Relaxed structures from a DFT study of interstitial Cu at the coherent twin boundary on (111) in InP (F-43m); a rotation twin

They can include metastable forms, forms that only their symmetry keeps from distorting, and reference structures, such as a clean host or a free molecule. Many lattices were held, and may come from another functional. Learned potentials proposed many of the starting structures, and made any amorphous part.

A periodic cell with the fault and a point defect at one site (1 Cu, 120 In and 120 P atoms, charge +1), relaxed in r2SCAN:
241
Lattice="12.6145 -7.283 0 0 14.566 0 0 0 34.3467" pbc="T T T"
P 12.594 -7.272 2.553
P 10.511 -3.639 2.558
P 4.205 0.004 2.628
P 8.43 0.01 2.553
P 10.514 3.643 2.558
P 2.083 3.656 2.552
P 6.327 3.657 2.553
P 0 7.284 2.558
P 4.205 7.283 2.559
P 8.41 7.284 2.558
P 2.101 10.905 2.553
P 6.309 10.903 2.553
In 8.418 -4.861 3.419
In 12.609 -4.851 3.417
In 6.365 -1.245 3.379
In 10.522 -1.216 3.419
In 8.416 2.432 3.417
In 12.607 2.423 3.419
In 4.205 2.5 3.379
In 2.101 6.081 3.419
In 6.309 6.082 3.419
In 10.503 6.066 3.419
In 4.204 9.706 3.418
In 2.047 13.323 3.38
Cu 4.224 0.022 5.156
P 12.591 -4.839 5.99
P 2.153 -1.18 5.983
P 6.262 -1.182 5.985
P 10.501 -1.197 5.994
P 4.206 2.382 5.986
P 8.435 2.445 5.99
P 2.097 6.056 5.994
P 6.314 6.056 5.994
P 10.526 6.085 5.994
P 0.018 9.719 5.994
P 4.206 9.688 5.991
P 8.393 9.719 5.994
In 10.498 -6.056 6.872
In 8.412 -2.424 6.869
In 12.599 -2.417 6.872
In 10.528 1.228 6.872
In 2.044 1.254 6.919
In 6.369 1.255 6.92
In 4.206 4.865 6.871
In 8.428 4.867 6.872
In 2.105 8.484 6.872
In 6.307 8.484 6.872
In 0.004 12.143 6.867
In 4.206 12.075 6.917
P 10.51 -6.064 9.446
P 8.405 -2.422 9.441
P 12.611 -2.424 9.446
P 10.516 1.219 9.446
P 4.206 4.852 9.443
P 8.415 4.859 9.446
P 2.104 8.496 9.446
P 6.307 8.496 9.446
P 0.007 12.145 9.44
P 4.206 -2.429 9.474
P 2.099 1.219 9.476
P 6.311 1.219 9.477
In 8.406 -4.853 10.308
In 12.602 -4.845 10.321
In 6.312 -1.214 10.323
In 10.51 -1.208 10.308
In 4.205 2.436 10.324
In 8.423 2.437 10.321
In 2.101 6.069 10.308
In 6.311 6.069 10.308
In 10.515 6.075 10.308
In 0.005 9.714 10.307
In 4.205 9.699 10.321
In 2.099 13.352 10.323
P 8.409 -4.852 12.876
P 12.613 -4.852 12.886
P 2.102 -1.212 12.887
P 6.309 -1.213 12.887
P 10.511 -1.212 12.876
P 4.206 2.431 12.887
P 8.413 2.431 12.886
P 2.104 6.07 12.876
P 6.307 6.07 12.876
P 10.515 6.071 12.876
P 0.002 9.714 12.875
P 4.206 9.71 12.885
In 12.613 -7.281 13.745
In 6.309 -3.642 13.745
In 10.509 -3.638 13.743
In 4.206 0.002 13.746
In 8.413 0.002 13.744
In 2.101 3.645 13.745
In 6.31 3.645 13.745
In 10.516 3.645 13.743
In 0.001 7.285 13.736
In 4.206 7.281 13.743
In 8.411 7.285 13.736
In 2.103 10.924 13.744
P 6.308 -3.641 16.314
P 10.512 -3.64 16.312
P 0 0.001 16.314
P 4.206 0.001 16.314
P 8.411 0.001 16.313
P 2.103 3.643 16.313
P 6.309 3.643 16.314
P 10.514 3.643 16.312
P 0.001 7.284 16.307
P 4.206 7.282 16.312
P 8.411 7.284 16.307
P 2.103 10.925 16.313
In 10.511 -6.068 17.171
In 4.205 -2.428 17.172
In 8.41 -2.426 17.173
In 2.103 1.215 17.172
In 6.308 1.215 17.173
In 10.514 1.215 17.171
In 0 4.857 17.171
In 4.205 4.856 17.173
In 8.412 4.857 17.171
In 2.103 8.496 17.171
In 6.308 8.496 17.171
In 0.001 12.139 17.173
P 10.512 -6.069 19.743
P 4.206 -2.428 19.744
P 8.41 -2.428 19.745
P 2.103 1.214 19.744
P 6.308 1.214 19.744
P 10.514 1.214 19.743
P 0 4.856 19.743
P 4.206 4.855 19.745
P 8.41 4.856 19.743
P 2.102 8.496 19.743
P 6.308 8.496 19.743
P 0.001 12.139 19.745
In 8.41 -4.856 20.601
In 2.103 -1.214 20.601
In 6.307 -1.213 20.601
In 10.512 -1.214 20.601
In 0 2.428 20.599
In 4.205 2.427 20.601
In 8.411 2.428 20.599
In 2.103 6.069 20.601
In 6.308 6.069 20.601
In 10.512 6.069 20.601
In 0.001 9.711 20.601
In 4.205 9.71 20.599
P 8.41 -4.856 23.174
P 2.103 -1.215 23.174
P 6.307 -1.215 23.174
P 10.512 -1.215 23.174
P 0.001 2.426 23.173
P 4.205 2.426 23.174
P 8.41 2.426 23.173
P 2.103 6.068 23.174
P 6.307 6.068 23.174
P 10.513 6.068 23.174
P 0 9.71 23.174
P 4.205 9.71 23.173
In 6.307 -3.642 24.032
In 10.513 -3.643 24.032
In 0.001 -0.001 24.032
In 4.205 -0.001 24.033
In 8.409 -0.001 24.032
In 2.103 3.64 24.032
In 6.307 3.64 24.032
In 10.511 3.64 24.033
In 0 7.282 24.031
In 4.205 7.283 24.033
In 8.41 7.282 24.031
In 2.103 10.924 24.032
P 6.307 -3.642 26.615
P 10.515 -3.645 26.616
P 4.205 -0.002 26.616
P 8.409 -0.002 26.615
P 2.103 3.639 26.615
P 6.307 3.639 26.615
P 10.51 3.638 26.616
P 0 7.281 26.614
P 4.205 7.284 26.616
P 8.41 7.281 26.614
P 2.103 10.924 26.615
P 0.001 14.564 26.615
In 8.411 -4.857 27.463
In 2.103 -1.215 27.467
In 6.307 -1.215 27.467
In 10.512 -1.216 27.463
In 0.003 2.425 27.468
In 4.205 2.426 27.467
In 8.408 2.425 27.468
In 2.103 6.068 27.463
In 6.307 6.068 27.463
In 10.512 6.067 27.463
In 0 9.709 27.463
In 4.205 9.712 27.468
P 6.307 -1.216 30.047
P 10.512 -1.216 30.041
P 0.004 2.423 30.048
P 4.205 2.426 30.047
P 8.405 2.424 30.048
P 2.102 6.068 30.041
P 6.307 6.067 30.041
P 10.512 6.067 30.041
P 0 9.709 30.041
P 4.205 9.714 30.048
P 8.409 9.709 30.041
P 2.102 13.351 30.047
In 4.204 -2.425 30.901
In 8.411 -2.43 30.891
In 2.107 1.21 30.9
In 6.303 1.209 30.9
In 10.512 1.212 30.89
In 0 4.854 30.89
In 4.204 4.856 30.89
In 8.41 4.854 30.89
In 12.613 4.853 30.891
In 2.102 8.495 30.89
In 6.308 8.495 30.89
In 10.511 8.495 30.89
P 10.51 -6.069 33.47
P 4.205 -2.427 33.49
P 8.411 -2.43 33.472
P 12.612 -2.427 33.47
P 2.103 1.213 33.489
P 6.307 1.213 33.489
P 10.515 1.214 33.47
P 4.205 4.857 33.472
P 8.412 4.856 33.47
P 12.612 4.853 33.472
P 2.102 8.494 33.471
P 6.307 8.493 33.47
In 10.514 -3.643 34.324
In 4.205 0 34.332
In 8.417 -0.003 34.318
In 2.101 3.649 34.317
In 6.309 3.648 34.317
In 10.511 3.64 34.324
In 0 7.282 34.324
In 4.205 7.284 34.324
In 8.41 7.282 34.324
In 12.607 7.28 34.318
In 2.097 10.919 34.318
In 6.313 10.919 34.318

A periodic cell with the fault and a point defect at one site (1 Cu, 120 In and 120 P atoms, charge +1), relaxed in r2SCAN:
241
Lattice="12.6145 -7.283 0 0 14.566 0 0 0 34.3467" pbc="T T T"
P 10.501 -3.649 2.563
P 4.192 -0.005 2.566
P 8.399 -0.003 2.556
P 12.603 -0.007 2.556
P 2.09 3.635 2.566
P 6.289 3.632 2.568
P 10.498 3.635 2.558
P 4.195 7.277 2.556
P 8.395 7.277 2.558
P 12.602 7.278 2.564
P 2.089 10.921 2.563
P 6.294 10.921 2.556
In 12.603 -4.861 3.414
In 6.299 -1.218 3.405
In 10.499 -1.218 3.405
In 4.187 2.419 3.425
In 8.397 2.423 3.411
In 12.601 2.42 3.405
In 2.093 6.066 3.405
In 6.295 6.063 3.411
In 10.496 6.062 3.404
In 4.193 9.704 3.405
In 8.394 9.705 3.405
In 2.09 13.348 3.414
P 12.595 -4.858 6.004
P 6.305 -1.216 5.984
P 10.499 -1.217 5.984
P 4.188 2.418 6.016
P 8.397 2.424 5.99
P 12.602 2.413 5.984
P 2.099 6.068 5.985
P 6.298 6.061 5.99
P 10.497 6.061 5.984
P 4.195 9.701 5.984
P 8.39 9.708 5.984
P 2.091 13.337 6.003
In 8.403 -2.433 6.845
In 12.607 -2.418 6.829
In 2.077 1.199 6.834
In 6.302 1.206 6.85
In 10.498 1.208 6.844
In 12.593 4.838 6.83
In 2.093 8.494 6.845
In 6.295 8.488 6.844
In 10.486 8.487 6.831
In 4.21 12.127 6.828
In 8.399 4.849 6.851
In 4.195 4.855 6.85
P 4.257 -2.453 9.416
P 8.41 -2.432 9.431
P 6.316 1.213 9.435
P 10.501 1.21 9.43
P 12.589 4.827 9.418
P 0.005 4.907 9.418
P 4.21 4.861 9.435
P 8.414 4.856 9.438
P 2.1 8.496 9.431
P 6.3 8.486 9.43
P 10.477 8.484 9.419
P 2.103 1.21 9.486
In 12.523 -4.784 10.208
In 2.123 13.229 10.208
In 6.327 -1.204 10.303
In 10.498 -1.208 10.294
In 4.238 2.445 10.294
In 8.413 2.432 10.298
In 12.604 2.403 10.288
In 2.122 6.078 10.304
In 6.315 6.067 10.298
In 10.514 6.066 10.298
In 4.205 9.691 10.294
In 8.386 9.711 10.288
Cu 1.505 0.86 11.765
P 2.106 -1.175 12.852
P 6.322 -1.22 12.873
P 10.527 -1.226 12.867
P 0.04 2.403 12.851
P 4.21 2.428 12.874
P 8.406 2.416 12.872
P 12.601 2.428 12.862
P 10.481 6.049 12.871
P 2.106 6.081 12.873
P 6.297 6.069 12.872
P 4.204 9.726 12.867
P 8.406 9.696 12.862
In 10.49 -3.651 13.73
In 6.312 -3.642 13.742
In 8.423 -0.009 13.742
In 6.316 3.645 13.746
In 10.498 3.624 13.747
In 0.003 7.284 13.743
In 4.205 7.295 13.742
In 8.39 7.277 13.746
In 2.085 10.904 13.731
In 4.242 0.002 13.755
In 2.124 3.668 13.755
In 12.527 7.228 13.833
P 6.315 -3.644 16.31
P 10.528 -3.648 16.298
P 4.214 0 16.317
P 8.417 -0.003 16.31
P 2.109 3.647 16.317
P 6.311 3.642 16.313
P 10.512 3.639 16.314
P 0.003 7.288 16.31
P 4.208 7.288 16.31
P 8.41 7.281 16.314
P 2.106 10.938 16.299
P 0.006 0.001 16.366
In 4.215 -2.429 17.176
In 8.419 -2.431 17.168
In 2.125 1.225 17.185
In 6.319 1.215 17.178
In 10.514 1.212 17.18
In 12.613 4.838 17.191
In 0.005 4.862 17.176
In 4.213 4.862 17.178
In 8.411 4.854 17.181
In 2.106 8.504 17.169
In 6.309 8.497 17.18
In 10.499 8.501 17.19
P 8.412 -2.432 19.738
P 12.613 -2.427 19.743
P 6.308 1.212 19.746
P 10.511 1.212 19.748
P 4.205 4.855 19.746
P 8.408 4.853 19.749
P 2.101 8.5 19.739
P 6.306 8.496 19.748
P 4.205 12.136 19.743
P 10.51 -6.069 19.754
P 2.104 1.214 19.75
P 0 12.134 19.755
In 2.104 -1.216 20.608
In 6.309 -1.217 20.602
In 10.51 -1.216 20.607
In 0 2.429 20.608
In 4.207 2.428 20.609
In 8.409 2.425 20.61
In 12.613 2.423 20.612
In 2.102 6.071 20.602
In 6.306 6.069 20.61
In 10.509 6.066 20.611
In 4.203 9.709 20.607
In 8.406 9.71 20.612
P 12.61 -4.857 23.177
P 6.303 -1.217 23.172
P 10.507 -1.217 23.176
P 4.201 2.426 23.178
P 8.405 2.424 23.178
P 12.61 2.424 23.18
P 2.097 6.068 23.172
P 6.302 6.067 23.178
P 10.507 6.066 23.179
P 4.199 9.708 23.176
P 8.404 9.708 23.179
P 2.098 13.349 23.177
In 10.507 -3.644 24.04
In 4.201 -0.003 24.039
In 8.404 -0.004 24.04
In 12.609 -0.004 24.04
In 2.098 3.64 24.039
In 6.303 3.639 24.041
In 10.506 3.638 24.042
In 4.198 7.28 24.04
In 8.404 7.28 24.041
In 12.61 7.28 24.04
In 2.097 10.922 24.04
In 6.301 10.922 24.04
P 10.504 -3.646 26.618
P 4.197 -0.004 26.617
P 8.401 -0.004 26.618
P 12.606 -0.004 26.618
P 2.094 3.638 26.617
P 6.299 3.638 26.618
P 10.504 3.637 26.619
P 4.196 7.279 26.618
P 8.401 7.279 26.619
P 12.606 7.279 26.618
P 2.094 10.921 26.618
P 6.299 10.921 26.618
In 12.607 -4.859 27.472
In 6.299 -1.218 27.473
In 10.504 -1.218 27.473
In 4.196 2.424 27.472
In 8.401 2.423 27.473
In 12.607 2.424 27.472
In 2.094 6.065 27.474
In 6.298 6.065 27.473
In 10.504 6.065 27.474
In 4.196 9.707 27.473
In 8.402 9.707 27.472
In 2.095 13.349 27.472
P 12.604 -4.861 30.046
P 6.297 -1.219 30.047
P 10.502 -1.219 30.046
P 4.194 2.423 30.046
P 8.398 2.422 30.046
P 12.604 2.423 30.046
P 2.091 6.065 30.047
P 6.295 6.064 30.046
P 10.5 6.064 30.048
P 4.194 9.707 30.046
P 8.399 9.706 30.045
P 2.091 13.348 30.046
In 8.4 -2.432 30.899
In 12.604 -2.434 30.9
In 2.092 1.209 30.9
In 6.295 1.209 30.9
In 10.501 1.21 30.898
In 4.193 4.85 30.9
In 8.397 4.85 30.9
In 12.604 4.851 30.9
In 2.092 8.493 30.899
In 6.297 8.492 30.897
In 10.501 8.492 30.9
In 4.193 12.135 30.9
P 8.399 -2.434 33.476
P 12.603 -2.434 33.477
P 2.09 1.209 33.477
P 6.294 1.208 33.478
P 10.501 1.209 33.474
P 4.192 4.849 33.478
P 8.394 4.848 33.478
P 12.601 4.851 33.477
P 2.091 8.493 33.476
P 6.295 8.492 33.474
P 10.5 8.49 33.477
P 4.192 12.135 33.477
In 10.501 -3.648 34.329
In 4.192 -0.004 34.331
In 8.398 -0.005 34.324
In 12.603 -0.005 34.325
In 2.09 3.635 34.331
In 6.292 3.634 34.334
In 10.499 3.636 34.325
In 4.193 7.278 34.324
In 8.396 7.277 34.325
In 12.603 7.278 34.33
In 2.09 10.921 34.329
In 6.295 10.92 34.325

A periodic cell with the fault and a point defect at one site (1 Cu, 120 In and 120 P atoms, charge +1), relaxed in r2SCAN:
241
Lattice="12.6145 -7.283 0 0 14.566 0 0 0 34.3467" pbc="T T T"
P 6.308 -3.643 2.56
P 10.516 -3.644 2.568
P 0.001 0 2.568
P 4.205 0 2.568
P 8.411 0 2.56
P 2.103 3.64 2.568
P 6.305 3.639 2.568
P 10.513 3.64 2.56
P 0 7.283 2.56
P 4.206 7.283 2.56
P 8.41 7.283 2.56
P 2.103 10.928 2.568
In 8.41 -4.856 3.411
In 2.103 -1.211 3.421
In 6.31 -1.216 3.409
In 10.513 -1.214 3.411
In 0.004 2.426 3.421
In 4.203 2.426 3.421
In 8.411 2.427 3.411
In 2.103 6.071 3.409
In 6.308 6.07 3.411
In 10.51 6.067 3.409
In 0 9.71 3.411
In 4.206 9.71 3.411
P 8.407 -4.854 5.99
P 2.103 -1.214 6.01
P 6.311 -1.216 5.989
P 10.511 -1.212 5.99
P -0.001 2.428 6.009
P 4.207 2.429 6.009
P 8.412 2.429 5.99
P 2.103 6.074 5.989
P 6.31 6.071 5.99
P 10.509 6.067 5.989
P 0 9.708 5.99
P 4.206 9.709 5.99
In 4.213 -2.432 6.842
In 8.413 -2.429 6.848
In 2.103 1.215 6.847
In 6.316 1.209 6.841
In 10.512 1.215 6.848
In 0 4.865 6.841
In 4.205 4.865 6.841
In 8.408 4.854 6.848
In 12.607 4.851 6.842
In 2.103 8.5 6.848
In 6.308 8.497 6.848
In 10.504 8.492 6.841
P 4.225 -2.439 9.429
P 8.412 -2.429 9.435
P 6.329 1.201 9.429
P 10.512 1.214 9.435
P 12.595 4.844 9.429
P -0.001 4.88 9.429
P 4.205 4.88 9.429
P 8.407 4.854 9.435
P 2.102 8.5 9.435
P 6.307 8.498 9.435
P 10.491 8.484 9.429
P 2.103 1.214 9.497
In 12.554 -4.821 10.247
In 4.265 2.462 10.248
In 6.314 -1.219 10.295
In 10.504 -1.207 10.293
In 8.419 2.431 10.294
In 12.613 2.419 10.294
In 2.102 6.078 10.295
In 6.315 6.077 10.294
In 10.505 6.064 10.296
In 4.206 9.701 10.294
In 8.4 9.714 10.294
In 2.102 13.288 10.25
Cu 2.1 1.263 12
P 2.103 -1.156 12.853
P 6.331 -1.227 12.868
P 10.529 -1.216 12.868
P 0.044 2.404 12.855
P 4.161 2.403 12.855
P 8.397 2.417 12.869
P 12.611 2.446 12.869
P 2.102 6.099 12.867
P 6.29 6.067 12.869
P 10.489 6.056 12.868
P 4.208 9.729 12.869
P 8.422 9.7 12.869
In 6.321 -3.65 13.744
In 10.509 -3.637 13.74
In 8.424 -0.007 13.744
In 6.309 3.645 13.74
In 10.497 3.633 13.743
In 0 7.302 13.744
In 4.205 7.303 13.744
In 8.395 7.276 13.744
In 2.102 10.931 13.737
In 4.262 -0.032 13.783
In 2.103 3.712 13.787
In 12.558 7.252 13.783
P 6.312 -3.643 16.312
P 10.523 -3.647 16.306
P 4.207 -0.001 16.335
P 8.414 -0.003 16.312
P 2.102 3.645 16.337
P 6.296 3.636 16.307
P 10.507 3.64 16.312
P 0 7.289 16.312
P 4.204 7.289 16.312
P 8.405 7.28 16.312
P 12.611 7.282 16.336
P 2.102 10.938 16.305
In 8.415 -2.43 17.173
In 12.61 -2.417 17.185
In 2.102 1.213 17.186
In 6.317 1.212 17.184
In 10.511 1.215 17.181
In 12.608 4.847 17.184
In 4.208 4.867 17.185
In 8.403 4.852 17.173
In 2.102 8.505 17.173
In 6.307 8.497 17.181
In 10.501 8.496 17.184
In 4.211 12.13 17.184
P 8.413 -2.429 19.743
P 10.512 1.214 19.749
P 8.405 4.853 19.743
P 2.102 8.501 19.742
P 6.307 8.497 19.749
P 10.51 -6.069 19.75
P 4.206 -2.429 19.75
P 2.102 1.214 19.751
P 6.309 1.214 19.75
P -0.001 4.858 19.751
P 4.205 4.857 19.751
P 12.613 4.854 19.75
In 8.408 -4.855 20.612
In 12.612 -4.854 20.61
In 6.31 -1.215 20.607
In 10.51 -1.213 20.612
In 4.205 2.428 20.61
In 8.411 2.428 20.612
In 2.102 6.074 20.607
In 6.308 6.071 20.612
In 10.508 6.067 20.607
In -0.001 9.71 20.611
In 4.204 9.709 20.612
In 2.102 13.35 20.61
P 8.409 -4.855 23.18
P 2.102 -1.214 23.178
P 6.308 -1.215 23.177
P 10.511 -1.214 23.18
P -0.001 2.428 23.178
P 4.205 2.428 23.178
P 8.41 2.428 23.18
P 2.102 6.07 23.177
P 6.307 6.069 23.18
P 10.511 6.068 23.176
P 0 9.71 23.18
P 4.205 9.71 23.18
In 6.307 -3.642 24.043
In 10.511 -3.642 24.043
In 4.205 -0.001 24.041
In 8.409 0 24.043
In 2.102 3.642 24.041
In 6.307 3.641 24.042
In 10.512 3.641 24.043
In 0 7.282 24.043
In 4.204 7.282 24.043
In 8.409 7.283 24.043
In 12.613 7.282 24.04
In 2.102 10.924 24.042
P 6.307 -3.642 26.62
P 10.512 -3.642 26.62
P -0.001 -0.001 26.619
P 4.205 -0.001 26.619
P 8.409 -0.001 26.62
P 2.102 3.641 26.619
P 6.307 3.641 26.62
P 10.512 3.641 26.62
P 0 7.282 26.62
P 4.204 7.282 26.62
P 8.41 7.282 26.62
P 2.102 10.924 26.62
In 8.41 -4.856 27.475
In 2.102 -1.214 27.474
In 6.307 -1.214 27.476
In 10.512 -1.215 27.475
In 0 2.427 27.474
In 4.204 2.427 27.474
In 8.409 2.427 27.475
In 2.102 6.069 27.476
In 6.307 6.068 27.475
In 10.512 6.069 27.476
In 0 9.71 27.475
In 4.205 9.71 27.475
P 8.41 -4.856 30.048
P 2.102 -1.214 30.048
P 6.308 -1.215 30.05
P 10.513 -1.215 30.048
P 0.001 2.426 30.048
P 4.205 2.427 30.048
P 8.409 2.427 30.048
P 2.102 6.069 30.05
P 6.307 6.068 30.048
P 10.512 6.068 30.049
P 0 9.71 30.048
P 4.205 9.711 30.048
In 10.513 -6.07 30.903
In 4.204 -2.427 30.903
In 8.411 -2.429 30.903
In 2.103 1.213 30.903
In 6.307 1.213 30.903
In 10.512 1.213 30.901
In 0.001 4.854 30.903
In 4.204 4.854 30.903
In 8.409 4.854 30.903
In 2.103 8.498 30.903
In 6.308 8.496 30.9
In 0.001 12.138 30.902
P 10.514 -6.07 33.48
P 4.205 -2.427 33.48
P 8.412 -2.43 33.48
P 2.103 1.213 33.48
P 6.307 1.213 33.48
P 10.513 1.213 33.477
P 0.001 4.854 33.48
P 4.205 4.854 33.48
P 8.408 4.853 33.48
P 2.103 8.499 33.48
P 6.308 8.496 33.477
P 0.001 12.139 33.48
In 6.308 -3.642 34.328
In 10.515 -3.643 34.334
In 0.002 0 34.333
In 4.205 0 34.333
In 8.411 -0.001 34.328
In 2.103 3.64 34.333
In 6.306 3.64 34.334
In 10.512 3.641 34.328
In 0.001 7.283 34.329
In 4.205 7.283 34.328
In 8.41 7.282 34.328
In 2.103 10.927 34.334

A periodic cell with the fault and a point defect at one site (1 Cu, 120 In and 120 P atoms, charge +1), relaxed in r2SCAN:
241
Lattice="12.6145 -7.283 0 0 14.566 0 0 0 34.3467" pbc="T T T"
P 6.305 -3.635 2.559
P 10.508 -3.631 2.552
P 0.001 0.005 2.556
P 4.213 0.007 2.552
P 8.411 0.005 2.565
P 6.312 3.648 2.559
P 10.511 3.64 2.552
P 2.109 3.652 2.552
P 0.001 7.284 2.559
P 4.206 7.288 2.565
P 8.403 7.29 2.552
P 2.106 10.923 2.552
In 8.41 -4.85 3.395
In 2.118 -1.216 3.381
In 6.31 -1.21 3.415
In 10.513 -1.207 3.415
In 0.001 2.449 3.38
In 4.208 2.434 3.395
In 8.41 2.431 3.415
In 2.104 6.076 3.415
In 6.307 6.073 3.415
In 10.499 6.067 3.381
In 0.001 9.715 3.395
In 4.208 9.715 3.415
Cu 0 0.005 5.871
P 8.364 -4.822 5.975
P 2.064 -1.183 5.982
P 6.289 -1.192 5.994
P 10.51 -1.233 5.995
P 0.001 2.389 5.982
P 8.435 2.443 5.995
P 4.253 2.46 5.975
P 2.108 6.051 5.995
P 6.329 6.091 5.994
P 10.553 6.1 5.982
P 0.001 9.665 5.975
P 4.182 9.727 5.994
In 10.403 -5.998 6.937
In 4.209 -2.423 6.891
In 8.39 -2.407 6.873
In 6.333 1.231 6.873
In 10.512 1.194 6.874
In 2.214 1.285 6.936
In 0.002 4.866 6.891
In 4.228 4.876 6.873
In 8.408 4.859 6.891
In 2.106 8.477 6.873
In 6.285 8.514 6.873
In 0.001 12.018 6.936
P 8.405 -2.424 9.449
P 6.312 1.221 9.449
P 10.516 1.212 9.449
P 4.212 4.859 9.449
P 2.102 8.495 9.449
P 6.305 8.504 9.449
P 10.503 -6.059 9.487
P 4.203 -2.422 9.457
P 2.114 1.224 9.487
P 0.001 4.855 9.458
P 8.415 4.86 9.458
P 0.001 12.13 9.487
In 8.392 -4.842 10.334
In 2.109 -1.213 10.328
In 6.31 -1.204 10.316
In 10.506 -1.213 10.316
In 0.001 2.437 10.329
In 4.225 2.441 10.334
In 8.416 2.426 10.316
In 2.11 6.07 10.316
In 6.307 6.079 10.316
In 10.508 6.07 10.329
In 0.001 9.693 10.334
In 4.201 9.709 10.316
P 8.406 -4.853 12.896
P 2.103 -1.214 12.892
P 6.307 -1.214 12.883
P 10.513 -1.216 12.883
P 0.001 2.427 12.892
P 4.21 2.43 12.896
P 8.412 2.428 12.883
P 2.104 6.067 12.883
P 6.309 6.069 12.883
P 10.513 6.069 12.892
P 0.001 9.705 12.896
P 4.205 9.711 12.883
In 8.41 -0.001 13.746
In 4.206 7.282 13.746
In 6.303 -3.639 13.752
In 10.511 -3.64 13.751
In 0.001 -0.001 13.754
In 4.208 0 13.751
In 2.105 3.643 13.751
In 6.313 3.644 13.752
In 10.512 3.638 13.751
In 0.001 7.276 13.752
In 8.408 7.283 13.751
In 2.104 10.922 13.751
P 10.512 -3.644 16.319
P 4.205 -0.003 16.319
P 8.41 -0.003 16.315
P 2.103 3.639 16.319
P 6.309 3.639 16.32
P 10.512 3.638 16.319
P 0 7.278 16.319
P 4.205 7.28 16.314
P 8.41 7.28 16.319
P 2.103 10.921 16.319
P 6.305 10.922 16.32
P 0 14.563 16.321
In 8.409 -2.43 17.177
In 2.103 1.211 17.179
In 6.308 1.21 17.177
In 10.511 1.21 17.177
In 0 4.851 17.18
In 4.205 4.853 17.177
In 8.411 4.853 17.18
In 2.103 8.493 17.177
In 6.306 8.494 17.177
In 10.511 8.494 17.179
In 0 12.134 17.179
In 4.203 12.136 17.18
P 8.409 -2.432 19.747
P 2.102 1.21 19.749
P 6.307 1.21 19.747
P 10.512 1.209 19.747
P -0.001 4.851 19.75
P 4.205 4.851 19.748
P 8.409 4.851 19.75
P 2.102 8.492 19.747
P 6.306 8.493 19.747
P 10.512 8.493 19.749
P -0.001 12.134 19.749
P 4.204 12.134 19.75
In 6.307 -1.217 20.605
In 10.511 -1.218 20.605
In -0.001 2.424 20.606
In 4.204 2.423 20.604
In 8.409 2.423 20.605
In 2.102 6.065 20.605
In 6.306 6.066 20.605
In 10.511 6.065 20.606
In -0.001 9.706 20.604
In 4.203 9.706 20.605
In 8.409 9.706 20.604
In 2.102 13.348 20.606
P 6.306 -1.218 23.177
P 10.511 -1.218 23.177
P -0.001 2.424 23.177
P 4.204 2.424 23.176
P 8.408 2.424 23.177
P 12.613 2.423 23.176
P 2.101 6.065 23.177
P 6.306 6.065 23.177
P 10.511 6.065 23.177
P 4.203 9.707 23.177
P 8.408 9.707 23.176
P 2.101 13.348 23.177
In 10.51 -3.646 24.035
In 4.203 -0.004 24.035
In 8.408 -0.004 24.035
In 12.613 -0.004 24.035
In 2.101 3.637 24.035
In 6.306 3.638 24.035
In 10.511 3.637 24.035
In 4.203 7.279 24.035
In 8.408 7.279 24.035
In 12.613 7.279 24.035
In 2.101 10.92 24.035
In 6.306 10.921 24.035
P 10.511 -3.645 26.616
P 4.204 -0.002 26.616
P 8.409 -0.003 26.616
P 2.102 3.638 26.616
P 6.307 3.639 26.616
P 10.511 3.638 26.616
P -0.001 7.28 26.616
P 4.204 7.28 26.616
P 8.409 7.281 26.617
P 2.101 10.921 26.616
P 6.306 10.922 26.616
P -0.001 14.563 26.616
In 6.306 -1.216 27.466
In 10.511 -1.217 27.466
In -0.001 2.425 27.466
In 4.205 2.425 27.467
In 8.409 2.425 27.466
In 2.102 6.066 27.466
In 6.306 6.067 27.466
In 10.511 6.066 27.466
In -0.001 9.707 27.467
In 4.204 9.708 27.466
In 8.408 9.708 27.467
In 2.102 13.349 27.466
P 8.408 -4.856 30.044
P 2.102 -1.215 30.042
P 6.306 -1.214 30.043
P 10.511 -1.215 30.043
P -0.001 2.427 30.042
P 4.206 2.427 30.044
P 8.41 2.426 30.043
P 2.102 6.068 30.043
P 6.307 6.069 30.043
P 10.512 6.068 30.042
P -0.001 9.708 30.044
P 4.204 9.709 30.043
In 10.511 -6.07 30.89
In 4.204 -2.429 30.89
In 8.408 -2.427 30.893
In 2.103 1.213 30.89
In 6.308 1.213 30.893
In 10.511 1.212 30.893
In 0 4.855 30.89
In 4.205 4.855 30.893
In 8.409 4.855 30.89
In 2.102 8.495 30.893
In 6.306 8.496 30.894
In 0 12.137 30.89
P 10.511 -6.066 33.471
P 4.206 -2.426 33.47
P 8.408 -2.424 33.474
P 2.104 1.217 33.471
P 6.31 1.217 33.474
P 10.512 1.213 33.474
P 0 4.858 33.471
P 4.207 4.859 33.474
P 8.41 4.857 33.47
P 2.103 8.496 33.474
P 6.305 8.5 33.474
P 0 12.139 33.471
In 6.307 -3.639 34.323
In 10.512 -3.637 34.315
In 0.001 0.002 34.311
In 4.208 0.002 34.315
In 8.41 0.002 34.328
In 2.104 3.646 34.316
In 6.309 3.645 34.323
In 10.511 3.642 34.316
In 0.001 7.284 34.323
In 4.205 7.285 34.328
In 8.408 7.285 34.315
In 2.104 10.925 34.316
